Relaxed structures: P21/m PbTi3O7(001) on F-43m BAs(111)B

3 cells of PbTi3O7(001) on 8 of BAs(111)B, with [100] along [10-1]; the film is strained by +2.7% and +2.5% in the plane and −2.0% along its normal. The learned potential PET-MAD placed the film on the substrate, for up to three pairs of terminations. DFT then relaxed up to 6 Å on each side of the interface, with the rest of the substrate held and the rest of the film rigid, and the same atoms of each slab alone.

The strained slab of P21/m PbTi3O7(001) alone (84 O, 12 Pb and 36 Ti atoms), relaxed in r2SCAN+rVV10:
132
Lattice="6.7606 0 0 0 11.7097 0 0 0 33.6" pbc="T T F"
O 1.093 0.935 6.925
O 1.093 4.838 6.925
O 1.094 8.742 6.925
Pb 6.523 2.888 7.209
Pb 6.524 6.791 7.208
Pb 6.524 10.694 7.208
Ti 2.463 0.935 8.177
O 4.264 0.934 8.17
Ti 2.463 4.838 8.177
O 4.264 4.837 8.17
Ti 2.463 8.741 8.177
O 4.264 8.74 8.17
O 2.194 2.886 8.376
O 2.195 6.789 8.376
O 2.194 10.692 8.376
O 6.487 2.891 9.555
O 6.487 6.794 9.555
O 6.487 10.698 9.555
O 1.709 0.936 9.948
O 1.709 4.839 9.948
O 1.709 8.742 9.948
Ti 1.475 2.882 10.203
Ti 1.475 6.785 10.204
Ti 1.475 10.689 10.203
Pb 5.078 0.935 10.334
Pb 5.078 4.838 10.334
Pb 5.078 8.742 10.334
O 3.411 2.895 10.889
O 3.411 6.798 10.889
O 3.411 10.702 10.889
O 1.191 2.879 12.09
O 1.191 6.782 12.09
O 1.191 10.685 12.09
Ti 3.194 2.919 12.69
Ti 3.194 6.822 12.69
Ti 3.194 10.726 12.69
O 5.172 2.902 12.914
O 5.172 6.805 12.914
O 5.172 10.708 12.914
O 3.117 0.929 13.06
O 3.117 4.833 13.06
O 3.117 8.736 13.06
Ti 0.044 2.835 13.607
Ti 0.044 6.738 13.607
Ti 0.044 10.641 13.607
O 0.296 0.915 14.036
O 0.296 4.818 14.036
O 0.296 8.721 14.036
O 2.243 2.881 14.541
O 2.243 6.784 14.541
O 2.243 10.687 14.541
Ti 2.492 0.964 14.965
Ti 2.492 4.867 14.965
Ti 2.492 8.771 14.965
O 6.183 2.868 15.512
O 6.183 6.771 15.512
O 6.183 10.675 15.512
O 4.129 0.901 15.656
O 4.129 4.804 15.656
O 4.129 8.708 15.656
Ti 6.098 0.871 15.881
Ti 6.098 4.774 15.881
Ti 6.098 8.678 15.881
O 1.336 0.922 16.49
O 1.336 4.825 16.49
O 1.336 8.728 16.49
O 5.849 0.917 17.674
O 5.849 4.82 17.674
O 5.849 8.723 17.674
Pb 4.097 2.891 17.913
Pb 4.097 6.794 17.913
Pb 4.097 10.698 17.913
Ti 0.999 0.966 18.44
Ti 0.999 4.869 18.44
Ti 0.999 8.772 18.44
O 0.776 2.864 18.705
O 0.776 6.767 18.705
O 0.776 10.67 18.705
O 2.799 0.89 18.88
O 2.799 4.793 18.88
O 2.799 8.697 18.88
O 4.938 2.915 20.088
O 4.938 6.818 20.088
O 4.938 10.721 20.088
O 0.193 0.935 20.262
O 0.193 4.838 20.262
O 0.193 8.742 20.262
Ti 6.739 2.824 20.525
Ti 6.739 6.728 20.525
Ti 6.739 10.631 20.525
Pb 3.639 0.889 21.058
Pb 3.639 4.792 21.058
Pb 3.639 8.695 21.058
O 1.884 2.889 21.296
O 1.884 6.792 21.296
O 1.884 10.695 21.296
O 6.467 2.862 22.503
O 6.467 6.765 22.503
O 6.467 10.668 22.503
Ti 1.649 2.887 23.123
Ti 1.649 6.79 23.123
Ti 1.649 10.693 23.123
O 3.618 2.871 23.188
O 3.618 6.774 23.188
O 3.618 10.677 23.188
O 1.667 0.918 23.54
O 1.667 4.821 23.54
O 1.667 8.724 23.54
Ti 5.204 2.867 23.884
Ti 5.204 6.77 23.884
Ti 5.204 10.673 23.884
O 5.351 0.916 24.227
O 5.351 4.819 24.227
O 5.351 8.722 24.227
O 1.072 2.871 25.048
O 1.072 6.774 25.048
O 1.072 10.677 25.048
Ti 1.35 0.917 25.536
Ti 1.35 4.82 25.536
Ti 1.35 8.723 25.536
O 4.848 2.867 25.778
O 4.848 6.771 25.778
O 4.848 10.674 25.778
Ti 4.9 0.913 26.035
Ti 4.9 4.817 26.035
Ti 4.9 8.72 26.035
O 2.95 0.92 26.308
O 2.95 4.823 26.308
O 2.95 8.727 26.308
O 6.59 0.92 26.68
O 6.59 4.823 26.68
O 6.59 8.727 26.68

The interface (64 As, 64 B, 84 O, 12 Pb and 36 Ti atoms), relaxed in r2SCAN+rVV10:
260
Lattice="6.7606 0 0 0 11.7097 0 0 0 56" pbc="T T F"
B 1.694 1.057 7.172
B 0.07 3.866 7.17
B 3.316 3.871 7.173
B 5.074 6.912 7.172
B 3.451 9.72 7.17
B 6.696 9.726 7.173
As 3.495 1.893 7.312
As 6.648 1.885 7.314
As 1.692 5.016 7.312
As 0.115 7.748 7.312
As 3.268 7.74 7.314
As 5.073 10.87 7.312
As 5.074 4.883 7.373
As 1.694 10.738 7.373
B 3.39 1.949 9.462
B 6.756 1.949 9.461
B 1.693 4.89 9.461
B 5.074 4.881 9.519
B 0.009 7.804 9.462
B 3.376 7.804 9.461
B 1.694 10.736 9.519
B 5.074 10.744 9.461
As 3.387 0.005 10.167
As 6.76 0.005 10.168
As 1.693 2.931 10.153
As 5.073 2.926 10.167
As 0.007 5.86 10.167
As 3.38 5.86 10.168
As 1.693 8.781 10.167
As 5.073 8.786 10.153
B 0 0 12.225
B 3.38 0 12.225
B 1.69 2.927 12.225
B 5.07 2.927 12.225
B 0 5.855 12.225
B 3.38 5.855 12.225
B 1.69 8.782 12.225
B 5.07 8.782 12.225
As 1.69 0.976 12.915
As 5.07 0.976 12.915
As 0 3.903 12.915
As 3.38 3.903 12.915
As 1.69 6.831 12.915
As 5.07 6.831 12.915
As 0 9.758 12.915
As 3.38 9.758 12.915
B 1.69 0.976 14.985
B 5.07 0.976 14.985
B 0 3.903 14.985
B 3.38 3.903 14.985
B 1.69 6.831 14.985
B 5.07 6.831 14.985
B 0 9.758 14.985
B 3.38 9.758 14.985
As 0 1.952 15.675
As 3.38 1.952 15.675
As 1.69 4.879 15.675
As 5.07 4.879 15.675
As 0 7.807 15.675
As 3.38 7.807 15.675
As 1.69 10.734 15.675
As 5.07 10.734 15.675
B 0 1.952 17.745
B 3.38 1.952 17.745
B 1.69 4.879 17.745
B 5.07 4.879 17.745
B 0 7.807 17.745
B 3.38 7.807 17.745
B 1.69 10.734 17.745
B 5.07 10.734 17.745
As 0 0 18.435
As 3.38 0 18.435
As 1.69 2.927 18.435
As 5.07 2.927 18.435
As 0 5.855 18.435
As 3.38 5.855 18.435
As 1.69 8.782 18.435
As 5.07 8.782 18.435
B 0 0 20.505
B 3.38 0 20.505
B 1.69 2.927 20.505
B 5.07 2.927 20.505
B 0 5.855 20.505
B 3.38 5.855 20.505
B 1.69 8.782 20.505
B 5.07 8.782 20.505
As 1.69 0.976 21.195
As 5.07 0.976 21.195
As 0 3.903 21.195
As 3.38 3.903 21.195
As 1.69 6.831 21.195
As 5.07 6.831 21.195
As 0 9.758 21.195
As 3.38 9.758 21.195
B 5.084 0.971 23.247
B 1.712 0.978 23.27
B 3.377 3.919 23.268
B 6.754 3.894 23.267
B 1.674 6.829 23.258
B 5.062 6.822 23.271
B 3.374 9.75 23.277
B 6.757 9.763 23.266
As 3.419 1.961 23.93
As 3.36 7.787 23.944
As 6.754 7.812 23.931
As 5.061 10.741 23.939
As 0.01 1.931 23.957
As 1.667 4.891 23.955
As 5.072 4.875 23.973
As 1.695 10.735 23.954
B 0.022 1.891 26.046
B 3.458 1.951 25.988
B 1.667 4.923 26.032
B 3.347 7.756 26.041
B 6.754 7.828 26.005
B 5.017 10.75 26
B 5.065 4.9 26.06
B 1.687 10.734 26.061
As 1.736 2.916 26.559
As 5.038 8.787 26.606
As 3.355 0.039 26.723
As 1.687 8.787 26.653
As 5.16 2.936 26.755
As 3.353 5.816 26.776
As 6.715 5.915 26.793
As 6.722 11.632 26.794
B 2.066 2.917 28.532
B 4.82 8.783 28.728
O 3.359 2.93 28.948
O 4.217 7.502 29.012
O 4.198 10.061 28.993
Ti 5.962 2.92 29.363
Ti 6.339 6.672 29.424
Ti 6.346 10.883 29.419
O 1.086 2.927 29.481
O 6.096 8.783 29.493
O 5.817 1.012 29.699
O 5.815 4.833 29.7
O 1.34 6.74 29.717
O 1.343 10.815 29.734
Ti 3.075 6.842 30.353
Ti 3.074 10.701 30.369
Ti 3.255 2.922 30.806
O 3.254 0.935 30.857
O 3.255 4.907 30.86
O 3.207 8.775 30.936
O 5.121 2.92 31.228
O 5.256 6.843 31.247
O 5.247 10.708 31.24
Ti 5.397 0.872 31.71
Ti 5.399 4.967 31.712
Ti 5.362 8.775 31.74
O 0.32 0.922 32.33
O 0.321 4.908 32.332
O 2.381 6.837 32.282
O 0.321 8.776 32.313
O 2.388 10.712 32.292
O 2.257 2.918 32.353
Ti 2.178 8.772 32.629
Ti 2.222 0.876 32.654
Ti 2.222 4.966 32.654
O 4.315 0.972 33.256
O 4.314 4.885 33.258
O 4.383 8.781 33.276
O 2.045 0.962 34.441
O 2.045 4.865 34.441
O 2.045 8.769 34.441
Pb 0.293 2.937 34.68
Pb 0.293 6.84 34.68
Pb 0.293 10.743 34.68
Ti 3.956 1.011 35.207
Ti 3.956 4.915 35.207
Ti 3.956 8.818 35.207
O 3.733 2.909 35.472
O 3.733 6.813 35.472
O 3.733 10.716 35.472
O 5.756 0.936 35.647
O 5.756 4.839 35.647
O 5.756 8.742 35.647
O 1.134 2.961 36.855
O 1.134 6.864 36.855
O 1.134 10.767 36.855
O 3.15 0.981 37.029
O 3.15 4.884 37.029
O 3.15 8.787 37.029
Ti 2.935 2.87 37.292
Ti 2.935 6.773 37.292
Ti 2.935 10.677 37.292
Pb 6.596 0.934 37.825
Pb 6.596 4.838 37.825
Pb 6.596 8.741 37.825
O 4.841 2.934 38.063
O 4.841 6.838 38.063
O 4.841 10.741 38.063
O 2.599 2.917 39.249
O 2.599 6.821 39.249
O 2.599 10.724 39.249
Ti 4.585 2.965 39.855
Ti 4.585 6.868 39.855
Ti 4.585 10.771 39.855
O 6.564 2.947 40.079
O 6.564 6.851 40.079
O 6.564 10.754 40.079
O 4.508 0.975 40.225
O 4.508 4.878 40.225
O 4.508 8.781 40.225
Ti 1.436 2.88 40.771
Ti 1.436 6.784 40.771
Ti 1.436 10.687 40.771
O 1.688 0.961 41.2
O 1.688 4.864 41.2
O 1.688 8.767 41.2
O 3.635 2.927 41.706
O 3.635 6.83 41.706
O 3.635 10.733 41.706
Ti 3.883 1.01 42.13
Ti 3.883 4.913 42.13
Ti 3.883 8.816 42.13
O 0.813 2.914 42.677
O 0.813 6.817 42.677
O 0.813 10.72 42.677
O 5.52 0.947 42.821
O 5.52 4.85 42.821
O 5.52 8.753 42.821
Ti 0.728 0.917 43.046
Ti 0.728 4.82 43.046
Ti 0.728 8.723 43.046
O 2.741 0.962 43.643
O 2.741 4.865 43.643
O 2.741 8.768 43.643
O 0.519 0.944 44.842
O 0.519 4.847 44.842
O 0.519 8.751 44.842
Pb 5.601 2.917 45.408
Pb 5.601 6.821 45.408
Pb 5.601 10.724 45.408
Ti 2.458 0.968 45.53
Ti 2.458 4.871 45.53
Ti 2.458 8.774 45.53
O 2.228 2.907 45.784
O 2.228 6.81 45.784
O 2.228 10.714 45.784
O 4.206 0.953 46.186
O 4.206 4.856 46.186
O 4.206 8.759 46.186
O 1.713 0.958 47.344
O 1.713 4.861 47.344
O 1.713 8.764 47.344
Ti 1.462 2.91 47.559
O 6.422 2.912 47.569
Ti 1.462 6.813 47.559
O 6.422 6.816 47.569
Ti 1.462 10.716 47.559
O 6.422 10.719 47.569
Pb 4.154 0.956 48.53
Pb 4.154 4.859 48.53
Pb 4.154 8.762 48.53
O 2.812 2.91 48.819
O 2.812 6.813 48.819
O 2.812 10.716 48.819

The strained slab of P21/m PbTi3O7(001) alone (84 O, 12 Pb and 36 Ti atoms), relaxed in r2SCAN+rVV10:
132
Lattice="6.7606 0 0 0 11.7097 0 0 0 33.6" pbc="T T F"
O 4.126 2.922 6.912
O 4.126 6.826 6.912
O 4.126 10.728 6.912
O 1.027 2.922 7.305
O 1.027 6.825 7.305
O 1.027 10.729 7.305
Ti 5.812 2.923 7.546
Ti 5.812 6.826 7.546
Ti 5.812 10.73 7.546
O 5.878 0.971 7.81
O 5.878 4.874 7.811
O 5.877 8.778 7.811
Ti 2.614 2.921 8.071
Ti 2.614 6.824 8.071
Ti 2.614 10.727 8.071
O 2.903 0.969 8.561
O 2.902 4.873 8.561
O 2.902 8.776 8.561
O 5.366 2.923 9.354
O 5.366 6.826 9.354
O 5.366 10.73 9.354
Ti 5.527 0.972 9.706
Ti 5.527 4.875 9.706
Ti 5.527 8.778 9.706
O 2.305 2.923 10.061
O 2.305 6.826 10.061
O 2.305 10.729 10.061
O 0.348 0.969 10.405
O 0.348 4.871 10.405
O 0.348 8.775 10.406
Ti 2.331 0.954 10.481
Ti 2.331 4.857 10.481
Ti 2.331 8.761 10.481
O 4.258 0.975 11.094
O 4.258 4.878 11.094
O 4.258 8.782 11.094
O 2.071 0.961 12.308
O 2.071 4.864 12.308
O 2.071 8.767 12.308
Pb 0.32 2.935 12.547
Pb 0.32 6.838 12.547
Pb 0.32 10.742 12.547
Ti 3.982 1.01 13.074
Ti 3.982 4.913 13.074
Ti 3.982 8.816 13.074
O 3.76 2.908 13.339
O 3.76 6.811 13.339
O 3.76 10.714 13.339
O 5.782 0.934 13.514
O 5.782 4.838 13.514
O 5.782 8.741 13.514
O 1.16 2.959 14.722
O 1.16 6.862 14.722
O 1.16 10.765 14.722
O 3.177 0.979 14.896
O 3.177 4.882 14.896
O 3.177 8.786 14.896
Ti 2.961 2.869 15.159
Ti 2.961 6.772 15.159
Ti 2.961 10.675 15.159
Pb 6.622 0.933 15.692
Pb 6.622 4.836 15.692
Pb 6.622 8.739 15.692
O 4.868 2.933 15.93
O 4.868 6.836 15.93
O 4.868 10.739 15.93
O 2.625 2.916 17.116
O 2.625 6.819 17.116
O 2.625 10.722 17.116
Ti 4.612 2.963 17.722
Ti 4.612 6.866 17.722
Ti 4.612 10.77 17.722
O 6.59 2.946 17.946
O 6.59 6.849 17.946
O 6.59 10.752 17.946
O 4.534 0.974 18.092
O 4.534 4.877 18.092
O 4.534 8.78 18.092
Ti 1.462 2.879 18.638
Ti 1.462 6.782 18.638
Ti 1.462 10.685 18.638
O 1.714 0.959 19.067
O 1.714 4.862 19.067
O 1.714 8.765 19.067
O 3.661 2.925 19.573
O 3.661 6.828 19.573
O 3.661 10.732 19.573
Ti 3.91 1.008 19.997
Ti 3.91 4.912 19.997
Ti 3.91 8.815 19.997
O 0.84 2.912 20.544
O 0.84 6.815 20.544
O 0.84 10.719 20.544
O 5.546 0.945 20.688
O 5.546 4.848 20.688
O 5.546 8.752 20.688
Ti 0.755 0.915 20.913
Ti 0.755 4.819 20.913
Ti 0.755 8.722 20.913
O 2.767 0.96 21.511
O 2.767 4.864 21.511
O 2.767 8.767 21.511
O 0.545 0.943 22.709
O 0.545 4.846 22.709
O 0.545 8.749 22.709
Pb 5.627 2.916 23.276
Pb 5.627 6.819 23.276
Pb 5.627 10.722 23.276
Ti 2.484 0.966 23.397
Ti 2.484 4.869 23.397
Ti 2.484 8.773 23.397
O 2.255 2.905 23.651
O 2.255 6.809 23.651
O 2.255 10.712 23.651
O 4.233 0.951 24.053
O 4.233 4.855 24.053
O 4.233 8.758 24.053
O 1.74 0.956 25.211
O 1.74 4.859 25.211
O 1.74 8.762 25.211
Ti 1.488 2.909 25.426
O 6.448 2.911 25.436
Ti 1.488 6.812 25.426
O 6.448 6.814 25.436
Ti 1.488 10.715 25.426
O 6.448 10.717 25.436
Pb 4.181 0.954 26.397
Pb 4.181 4.857 26.397
Pb 4.181 8.761 26.397
O 2.838 2.908 26.686
O 2.838 6.811 26.686
O 2.838 10.714 26.686

The interface (64 As, 64 B, 84 O, 12 Pb and 36 Ti atoms), relaxed in r2SCAN+rVV10:
260
Lattice="6.7606 0 0 0 11.7097 0 0 0 57.6" pbc="T T F"
As 5.098 2.957 6.881
As 1.717 8.811 6.881
B 3.59 2.071 8.366
B 6.553 2.083 8.381
B 5.086 4.649 8.431
B 0.209 7.926 8.366
B 3.173 7.938 8.381
B 1.705 10.504 8.431
B 1.708 4.897 8.661
B 5.088 10.752 8.661
As 0.042 0.033 8.893
As 3.376 0.027 8.89
As 1.701 2.928 8.891
As 3.422 5.888 8.893
As 6.756 5.882 8.89
As 5.081 8.783 8.891
As 5.049 2.938 9.526
As 1.669 8.793 9.526
B 0.003 0.014 11.097
B 3.38 0.015 11.094
B 1.688 2.916 11.113
B 3.383 5.869 11.097
B 6.76 5.87 11.094
B 5.068 8.771 11.113
B 5.074 2.916 11.444
B 1.694 8.771 11.444
As 1.693 0.97 11.814
As 5.074 6.825 11.814
As 5.07 0.942 11.875
As 0.021 3.933 11.871
As 3.356 3.918 11.867
As 1.689 6.797 11.875
As 3.402 9.787 11.871
As 6.736 9.773 11.867
B 1.69 0.976 13.929
B 5.07 0.976 13.929
B 0 3.903 13.929
B 3.38 3.903 13.929
B 1.69 6.831 13.929
B 5.07 6.831 13.929
B 0 9.758 13.929
B 3.38 9.758 13.929
As 0 1.952 14.619
As 3.38 1.952 14.619
As 1.69 4.879 14.619
As 5.07 4.879 14.619
As 0 7.807 14.619
As 3.38 7.807 14.619
As 1.69 10.734 14.619
As 5.07 10.734 14.619
B 0 1.952 16.689
B 3.38 1.952 16.689
B 1.69 4.879 16.689
B 5.07 4.879 16.689
B 0 7.807 16.689
B 3.38 7.807 16.689
B 1.69 10.734 16.689
B 5.07 10.734 16.689
As 0 0 17.379
As 3.38 0 17.379
As 1.69 2.927 17.379
As 5.07 2.927 17.379
As 0 5.855 17.379
As 3.38 5.855 17.379
As 1.69 8.782 17.379
As 5.07 8.782 17.379
B 0 0 19.449
B 3.38 0 19.449
B 1.69 2.927 19.449
B 5.07 2.927 19.449
B 0 5.855 19.449
B 3.38 5.855 19.449
B 1.69 8.782 19.449
B 5.07 8.782 19.449
As 1.69 0.976 20.139
As 5.07 0.976 20.139
As 0 3.903 20.139
As 3.38 3.903 20.139
As 1.69 6.831 20.139
As 5.07 6.831 20.139
As 0 9.758 20.139
As 3.38 9.758 20.139
B 1.69 0.976 22.209
B 5.07 0.976 22.209
B 0 3.903 22.209
B 3.38 3.903 22.209
B 1.69 6.831 22.209
B 5.07 6.831 22.209
B 0 9.758 22.209
B 3.38 9.758 22.209
As 0 1.952 22.899
As 3.38 1.952 22.899
As 1.69 4.879 22.899
As 5.07 4.879 22.899
As 0 7.807 22.899
As 3.38 7.807 22.899
As 1.69 10.734 22.899
As 5.07 10.734 22.899
B 3.382 1.952 24.847
B -0.001 7.801 24.854
B 0.008 1.943 25.014
B 1.696 4.879 25.033
B 5.062 4.879 25.028
B 3.386 7.799 25.025
B 1.692 10.737 24.997
B 5.088 10.736 25.016
As 3.385 0.05 25.64
As 1.647 8.758 25.638
As 1.743 2.893 25.672
As 5.028 2.894 25.653
As 3.379 5.857 25.745
As 6.757 5.904 25.668
As 5.124 8.756 25.669
As 0.02 11.707 25.707
B 3.385 0.887 27.523
B 4.296 2.456 27.534
B 0.915 8.386 27.531
B 2.503 2.437 27.555
B 6.721 6.736 27.578
B 5.862 8.349 27.561
B 0.058 0.005 27.75
B 3.455 5.823 27.837
As 1.76 6.821 28.544
As 5.156 0.877 28.622
As 1.675 0.905 28.794
As 3.414 3.916 28.787
As 5.04 6.852 28.789
As 0.076 9.827 28.757
O 1.672 7.061 30.281
O 6.59 3.26 31.277
Pb 4.993 1.422 31.508
Pb 4.974 4.96 31.521
Pb 4.922 9.485 31.495
O 6.451 11.249 31.469
Ti 1.69 7.209 32.145
Ti 1.372 3.327 32.277
O 3.29 11.001 32.266
Ti 1.348 11.134 32.26
O 3.273 3.502 32.386
O 1.153 5.332 32.425
O 1.181 9.112 32.376
O 1.356 1.375 32.518
O 3.375 7.207 32.574
O 5.479 5.232 33.849
O 5.492 9.232 33.766
O 5.537 1.332 33.91
O 0.759 3.339 34.041
O 0.692 7.23 33.972
O 0.846 11.098 34.044
Ti 0.528 1.374 34.321
Ti 0.496 5.344 34.279
Ti 0.503 9.109 34.261
Pb 4.062 3.345 34.628
Pb 4.038 11.132 34.565
Pb 4.191 7.228 34.738
O 2.473 1.379 35.024
O 2.453 5.315 35.01
O 2.448 9.1 35.009
O 0.266 1.379 36.237
O 0.239 5.302 36.22
O 0.223 9.178 36.198
Ti 2.228 1.341 36.81
Ti 2.228 5.245 36.81
Ti 2.228 9.148 36.81
O 4.207 1.359 37.034
O 4.207 5.262 37.034
O 4.207 9.165 37.034
O 2.151 3.331 37.18
O 2.151 7.234 37.18
O 2.151 11.137 37.18
Ti 5.839 1.426 37.726
Ti 5.839 5.329 37.726
Ti 5.839 9.232 37.726
O 6.091 3.346 38.155
O 6.091 7.249 38.155
O 6.091 11.152 38.155
O 1.278 1.379 38.66
O 1.278 5.283 38.66
O 1.278 9.186 38.66
Ti 1.526 3.296 39.085
Ti 1.526 7.2 39.085
Ti 1.526 11.103 39.085
O 5.217 1.392 39.632
O 5.217 5.296 39.632
O 5.217 9.199 39.632
O 3.163 3.359 39.776
O 3.163 7.262 39.776
O 3.163 11.166 39.776
Ti 5.132 3.389 40.001
Ti 5.132 7.292 40.001
Ti 5.132 11.196 40.001
O 0.37 3.339 40.609
O 0.37 7.242 40.609
O 0.37 11.145 40.609
O 4.883 3.344 41.794
O 4.883 7.247 41.794
O 4.883 11.15 41.794
Pb 3.131 1.369 42.033
Pb 3.131 5.273 42.033
Pb 3.131 9.176 42.033
Ti 0.033 3.295 42.559
Ti 0.033 7.198 42.559
Ti 0.033 11.101 42.559
O 6.571 1.397 42.824
O 6.571 5.3 42.824
O 6.571 9.203 42.824
O 1.833 3.37 43
O 1.833 7.273 43
O 1.833 11.177 43
O 3.972 1.346 44.208
O 3.972 5.249 44.208
O 3.972 9.152 44.208
O 5.988 3.325 44.382
O 5.988 7.229 44.382
O 5.988 11.132 44.382
Ti 5.773 1.436 44.645
Ti 5.773 5.339 44.645
Ti 5.773 9.242 44.645
Pb 2.673 3.372 45.178
Pb 2.673 7.275 45.178
Pb 2.673 11.178 45.178
O 0.919 1.372 45.416
O 0.919 5.275 45.416
O 0.919 9.178 45.416
O 5.501 1.399 46.623
O 5.501 5.302 46.623
O 5.501 9.205 46.623
Ti 0.683 1.374 47.242
Ti 0.683 5.277 47.242
Ti 0.683 9.18 47.242
O 2.652 1.39 47.307
O 2.652 5.293 47.307
O 2.652 9.196 47.307
O 0.701 3.343 47.659
O 0.701 7.246 47.659
O 0.701 11.149 47.659
Ti 4.238 1.394 48.004
Ti 4.238 5.297 48.004
Ti 4.238 9.2 48.004
O 4.386 3.345 48.347
O 4.386 7.248 48.347
O 4.386 11.152 48.347
O 0.106 1.39 49.167
O 0.106 5.293 49.167
O 0.106 9.196 49.167
Ti 0.384 3.344 49.655
Ti 0.384 7.247 49.655
Ti 0.384 11.15 49.655
O 3.883 1.393 49.898
O 3.883 5.296 49.898
O 3.883 9.2 49.898
Ti 3.934 3.347 50.155
Ti 3.934 7.25 50.155
Ti 3.934 11.153 50.155
O 1.984 3.34 50.427
O 1.984 7.244 50.427
O 1.984 11.147 50.427
O 5.624 3.34 50.799
O 5.624 7.244 50.799
O 5.624 11.147 50.799
